Relaxed crystal structures

Sn2GeSi (I-42d), relaxed in r2SCAN+rVV10:
{"group": "I-42d", "cell": {"a": 6.049, "c": 12.089}, "sites": [["Sn", "8d", 0.2557, 0.25, 0.125], ["Ge", "4a", 0, 0, 0], ["Si", "4b", 0, 0, 0.5]]}
